Relaxed structures: P4/nmm TaMoN(001) on P63/mmc Ru(10-10)

6 cells of TaMoN(001) on 5 of Ru(10-10), with [120] along [2-423]; the film is strained by +3.5% and −1.8% in the plane and −0.3% along its normal. The learned potential PET-MAD placed the film on the substrate, for up to three pairs of terminations. DFT then relaxed up to 6 Å on each side of the interface, with the rest of the substrate held and the rest of the film rigid, and the same atoms of each slab alone.

The interface (24 Mo, 24 N, 50 Ru and 24 Ta atoms), relaxed in r2SCAN+rVV10:
122
Lattice="-5.3983 4.2669 0 -2.6992 -8.5338 0 0 0 40.32" pbc="T T F"
Ru -5.397 -5.338 7.416
Ru -2.698 -5.338 7.416
Ru -5.397 -1.071 7.416
Ru -2.698 -1.071 7.416
Ru -5.397 3.196 7.416
Ru -6.746 -3.204 8.078
Ru -4.047 -3.204 8.078
Ru -1.348 -3.204 8.078
Ru -4.047 1.063 8.078
Ru -1.348 1.063 8.078
Ru -4.05 -5.335 9.601
Ru -6.749 -1.068 9.601
Ru -4.05 -1.068 9.601
Ru -1.35 -1.068 9.601
Ru -4.05 3.199 9.601
Ru -2.699 -7.469 10.371
Ru -5.399 -3.202 10.371
Ru -2.699 -3.202 10.371
Ru -5.399 1.065 10.371
Ru -2.699 1.065 10.371
Ru -5.399 -5.334 11.956
Ru -2.7 -5.334 11.956
Ru -5.399 -1.067 11.956
Ru -2.7 -1.067 11.956
Ru -5.399 3.2 11.956
Ru -6.749 -3.201 12.702
Ru -4.047 -3.197 12.72
Ru -1.348 -3.197 12.719
Ru -4.052 1.062 12.719
Ru -1.352 1.062 12.72
Ru -4.049 -5.335 14.275
Ru -6.74 -1.059 14.296
Ru -1.35 -1.095 14.327
Ru -4.05 -1.04 14.327
Ru -4.059 3.19 14.296
Ru -2.731 -7.466 15.001
Ru -5.367 -3.203 15
Ru -2.718 -3.21 15.052
Ru -5.399 1.066 15.092
Ru -2.682 1.075 15.052
Ru -5.436 -5.374 16.593
Ru -2.662 -5.296 16.594
Ru -5.403 -1.05 16.606
Ru -2.7 -1.068 16.587
Ru -5.397 3.181 16.605
Ru -6.748 -3.206 17.104
Ru -3.965 -7.4 17.344
Ru -4.133 -3.268 17.344
Ru -1.445 -3.154 17.416
Ru -3.955 1.019 17.415
N -3.385 -6.701 19.389
N -4.722 -3.95 19.39
N -1.996 -2.437 19.401
N -3.41 0.317 19.403
Ta -5.443 -6.006 19.548
N -6.057 -1.091 19.517
N -4.748 3.236 19.517
Ta -2.663 -4.646 19.55
Ta -4.061 -1.744 19.614
Ta -1.345 -0.378 19.617
Ta -6.754 -3.191 19.651
Ta -5.402 1.073 19.753
Mo -3.402 -6.751 21.548
Mo -4.704 -3.904 21.548
Mo -2.042 -2.494 21.564
Mo -6.076 -1.072 21.621
Mo -3.365 0.373 21.565
Mo -4.728 3.218 21.621
Mo -5.395 -6.037 23.051
Mo -2.711 -4.618 23.051
Mo -6.752 -3.194 23.055
Mo -4.045 -1.776 23.054
Mo -1.362 -0.346 23.054
Mo -5.403 1.073 23.057
Ta -3.378 -6.749 24.892
Ta -4.727 -3.905 24.892
Ta -2.028 -2.482 24.892
Ta -6.077 -1.06 24.892
Ta -3.378 0.362 24.892
Ta -4.727 3.207 24.892
N -5.402 -6.038 25.228
N -2.703 -4.616 25.228
N -6.752 -3.194 25.228
N -4.053 -1.772 25.228
N -1.354 -0.349 25.228
N -5.402 1.073 25.228
N -3.378 -6.75 27.138
N -4.728 -3.905 27.138
N -2.029 -2.483 27.138
N -6.077 -1.06 27.138
N -3.378 0.362 27.138
N -4.728 3.206 27.138
Ta -5.403 -6.039 27.475
Ta -2.704 -4.617 27.475
Ta -6.752 -3.194 27.475
Ta -4.053 -1.772 27.475
Ta -1.354 -0.35 27.475
Ta -5.403 1.073 27.475
Mo -3.384 -6.755 29.306
Mo -4.734 -3.911 29.306
Mo -2.034 -2.489 29.306
Mo -6.083 -1.066 29.306
Mo -3.384 0.356 29.306
Mo -4.734 3.201 29.306
Mo -5.407 -6.043 30.782
Mo -2.708 -4.621 30.782
Mo -6.756 -3.199 30.782
Mo -4.057 -1.776 30.782
Mo -1.358 -0.354 30.782
Mo -5.407 1.068 30.782
Ta -3.379 -6.753 32.6
Ta -4.728 -3.908 32.6
Ta -2.029 -2.486 32.6
Ta -6.078 -1.064 32.6
Ta -3.379 0.358 32.6
Ta -4.728 3.203 32.6
N -5.404 -6.044 32.965
N -2.705 -4.621 32.965
N -6.754 -3.199 32.965
N -4.055 -1.777 32.965
N -1.356 -0.354 32.965
N -5.404 1.068 32.965

The strained slab of P4/nmm TaMoN(001) alone (24 Mo, 24 N and 24 Ta atoms), relaxed in r2SCAN+rVV10:
72
Lattice="-5.3983 4.2669 0 -2.6992 -8.5338 0 0 0 26.88" pbc="T T F"
N -3.375 -6.748 6.64
N -4.725 -3.903 6.64
N -2.026 -2.481 6.64
N -6.074 -1.059 6.64
N -3.375 0.364 6.64
N -4.725 3.208 6.64
Ta -5.399 -6.035 7.03
Ta -2.7 -4.613 7.03
Ta -6.749 -3.192 7.03
Ta -4.05 -1.769 7.03
Ta -1.351 -0.346 7.03
Ta -5.399 1.077 7.03
Mo -3.375 -6.748 8.83
Mo -4.725 -3.903 8.83
Mo -2.026 -2.481 8.83
Mo -6.074 -1.059 8.83
Mo -3.375 0.364 8.83
Mo -4.725 3.208 8.83
Mo -5.4 -6.037 10.318
Mo -2.701 -4.614 10.318
Mo -6.749 -3.192 10.318
Mo -4.05 -1.77 10.318
Mo -1.351 -0.348 10.318
Mo -5.4 1.075 10.318
Ta -3.376 -6.748 12.15
Ta -4.725 -3.903 12.15
Ta -2.026 -2.481 12.15
Ta -6.075 -1.058 12.15
Ta -3.376 0.364 12.15
Ta -4.725 3.209 12.15
N -5.4 -6.037 12.485
N -2.701 -4.614 12.485
N -6.75 -3.192 12.485
N -4.051 -1.77 12.485
N -1.352 -0.348 12.485
N -5.4 1.075 12.485
N -3.376 -6.748 14.395
N -4.726 -3.903 14.395
N -2.027 -2.481 14.395
N -6.075 -1.059 14.395
N -3.376 0.364 14.395
N -4.726 3.208 14.395
Ta -5.4 -6.037 14.732
Ta -2.701 -4.615 14.732
Ta -6.75 -3.193 14.732
Ta -4.051 -1.77 14.732
Ta -1.352 -0.348 14.732
Ta -5.4 1.074 14.732
Mo -3.382 -6.754 16.564
Mo -4.731 -3.909 16.564
Mo -2.032 -2.487 16.564
Mo -6.081 -1.065 16.564
Mo -3.382 0.358 16.564
Mo -4.731 3.202 16.564
Mo -5.405 -6.042 18.04
Mo -2.705 -4.619 18.04
Mo -6.754 -3.197 18.04
Mo -4.055 -1.775 18.04
Mo -1.356 -0.352 18.04
Mo -5.405 1.07 18.04
Ta -3.377 -6.751 19.857
Ta -4.726 -3.907 19.857
Ta -2.027 -2.484 19.857
Ta -6.076 -1.062 19.857
Ta -3.377 0.36 19.857
Ta -4.726 3.205 19.857
N -5.402 -6.042 20.222
N -2.703 -4.62 20.222
N -6.752 -3.197 20.222
N -4.052 -1.775 20.222
N -1.353 -0.353 20.222
N -5.402 1.069 20.222
